Relaxed structures: NbVS5

In NbVS5, one V atom in 4 was replaced by Ta or W. All runs used one cell of 28 atoms, in which the atoms and the lattice relaxed.

NbVS5 (P21/m), relaxed in HSE06+D3(BJ):
{"group": "P2_1/m", "cell": {"a": 8.468, "b": 3.274, "c": 9.574, "beta": 114.8}, "sites": [["Nb", "2e", 0.2269, 0.75, 0.1395], ["S", "2e", 0.0079, 0.25, 0.1376], ["S", "2e", 0.1583, 0.25, 0.6683], ["S", "2e", 0.2577, 0.75, 0.4143], ["S", "2e", 0.3486, 0.25, 0.0176], ["S", "2e", 0.4698, 0.25, 0.2527], ["V", "2e", 0.0486, 0.25, 0.4084]]}

Ta substituting for V in NbVS5 (P21/m), 1 in 4, spin-polarized, relaxed in r2SCAN+D3(BJ) (doubtful: the cells may be in different spin or electronic states, so their differences needn't come from the stated change):
28
Lattice="0 -6.7339 0 8.787 0 -0.3061 -3.9263 3.3669 9.1491" pbc="T T T"
S 2.924 -5.887 0.078
S 2.924 -2.531 0.078
S -0.434 -5.903 1.233
Nb 1.4 -4.209 1.204
S -0.434 -2.514 1.233
Nb 1.43 -0.842 1.212
S 3.065 -5.883 2.116
S 3.065 -2.534 2.116
S 6.158 -4.209 2.823
S 6.105 -0.842 2.851
S 0.648 -4.209 3.645
V -0.98 -2.39 3.637
V -0.98 0.707 3.637
S 0.802 -0.842 3.72
Ta 5.883 -4.209 5.093
S 4.119 -2.514 5.177
V 5.901 -0.842 5.156
S 4.119 0.83 5.177
S -1.251 -2.516 5.978
S -1.251 0.833 5.978
S 1.788 2.525 6.736
S 1.777 -0.842 6.758
S 5.285 -0.842 7.613
S 5.283 2.525 7.65
Nb 3.432 -2.522 7.666
Nb 3.432 0.838 7.666
S 1.926 -0.842 8.795
S 1.915 2.525 8.774

Ta substituting for V in NbVS5 (P21/m), 1 in 4, spin-polarized, relaxed in HSE06+D3(BJ) (doubtful: the cells may be in different spin or electronic states, so their differences needn't come from the stated change):
28
Lattice="0 -6.6575 0 8.5613 0 -0.4104 -3.9383 3.3287 9.026" pbc="T T T"
S 2.881 -5.824 0.029
S 2.881 -2.498 0.029
S -0.427 -5.827 1.202
Nb 1.407 -4.161 1.178
S -0.427 -2.495 1.202
Nb 1.42 -0.832 1.183
S 3.055 -5.823 2.058
S 3.055 -2.499 2.058
S 5.923 -4.161 2.652
S 5.946 -0.832 2.735
S 0.746 -4.161 3.633
V -0.941 -2.443 3.556
V -0.941 0.778 3.556
S 0.79 -0.832 3.656
Ta 5.661 -4.161 4.929
S 3.852 -2.503 4.99
V 5.594 -0.832 5.025
S 3.852 0.838 4.99
S -1.297 -2.49 5.929
S -1.297 0.825 5.929
S 1.557 -0.832 6.562
S 1.545 2.497 6.573
S 5.034 -0.832 7.418
S 5.03 2.497 7.439
Nb 3.191 -2.496 7.458
Nb 3.191 0.831 7.458
S 1.718 -0.832 8.59
S 1.725 2.497 8.603

W substituting for V in NbVS5 (P21/m), 1 in 4, spin-polarized, relaxed in r2SCAN+D3(BJ) (doubtful: the cells may be in different spin or electronic states, so their differences needn't come from the stated change):
28
Lattice="0 -6.651 0 8.778 0 -0.2019 -3.8191 3.3255 9.0255" pbc="T T T"
S 2.94 -5.823 0.109
S 2.94 -2.49 0.109
S -0.454 -5.815 1.233
Nb 1.414 -4.157 1.199
S -0.454 -2.498 1.233
Nb 1.399 -0.831 1.213
S 3.052 -5.823 2.151
S 3.052 -2.491 2.151
S 6.113 -4.157 2.796
S 6.164 -0.831 2.915
S 0.672 -4.157 3.647
V -1.099 -2.576 3.667
S 0.641 -0.831 3.653
V -1.099 0.914 3.667
W 6.138 -4.157 5.143
S 4.272 -2.511 5.155
V 5.965 -0.831 5.204
S 4.272 0.848 5.155
S -1.115 -2.461 5.942
S -1.115 0.798 5.942
S 1.92 -0.831 6.653
S 1.888 2.494 6.699
Nb 3.543 -2.491 7.627
S 5.403 -0.831 7.607
Nb 3.543 0.828 7.627
S 5.41 2.494 7.594
S 1.995 -0.831 8.7
S 2.025 2.494 8.739

W substituting for V in NbVS5 (P21/m), 1 in 4, spin-polarized, relaxed in rVV10:
28
Lattice="0 -6.7252 0 8.8699 0 -0.2503 -3.9067 3.3626 9.1194" pbc="T T T"
S 2.984 -5.889 0.117
S 2.984 -2.517 0.117
S -0.462 -5.879 1.25
Nb 1.435 -4.203 1.222
S -0.462 -2.528 1.25
Nb 1.419 -0.841 1.239
S 3.092 -2.518 2.198
S 3.092 0.837 2.198
S 6.149 -4.203 2.76
S 6.206 -0.841 2.883
S 0.668 -4.203 3.704
V -1.138 -2.615 3.711
S 0.626 -0.841 3.707
V -1.138 0.933 3.711
W 6.169 -4.203 5.148
S 4.29 -2.522 5.149
S 4.29 0.841 5.149
V 6.029 -0.841 5.183
S -1.156 -2.484 6.027
S -1.156 0.803 6.027
S 1.857 -4.203 6.693
S 1.878 -0.841 6.653
S 5.418 -0.841 7.629
S 5.419 2.522 7.628
Nb 3.527 -2.516 7.652
Nb 3.527 0.835 7.652
S 1.955 -0.841 8.74
S 1.982 2.522 8.772

W substituting for V in NbVS5 (P21/m), 1 in 4, spin-polarized, relaxed in HSE06+D3(BJ) (doubtful: the cells may be in different spin or electronic states, so their differences needn't come from the stated change):
28
Lattice="0 -6.5366 0 8.566 0 -0.2636 -3.7938 3.2683 8.8698" pbc="T T T"
S 2.906 -5.723 0.08
S 2.906 -2.447 0.08
S -0.451 -5.716 1.22
Nb 1.409 -4.085 1.179
S -0.451 -2.455 1.22
Nb 1.394 -0.817 1.191
S 3.045 -2.447 2.109
S 3.045 0.813 2.109
S 5.93 -4.085 2.654
S 5.993 -0.817 2.755
S 0.67 -4.085 3.597
V -1.091 -2.523 3.604
S 0.645 -0.817 3.609
V -1.091 0.889 3.604
W 5.943 -4.085 4.972
S 4.067 -2.471 4.985
S 4.067 0.836 4.985
V 5.741 -0.817 5.078
S -1.099 -2.422 5.85
S -1.099 0.788 5.85
S 1.748 -0.817 6.476
S 1.714 2.451 6.525
Nb 3.363 -2.449 7.436
S 5.216 -0.817 7.424
Nb 3.363 0.815 7.436
S 5.221 2.451 7.396
S 1.839 -0.817 8.511
S 1.867 2.451 8.554
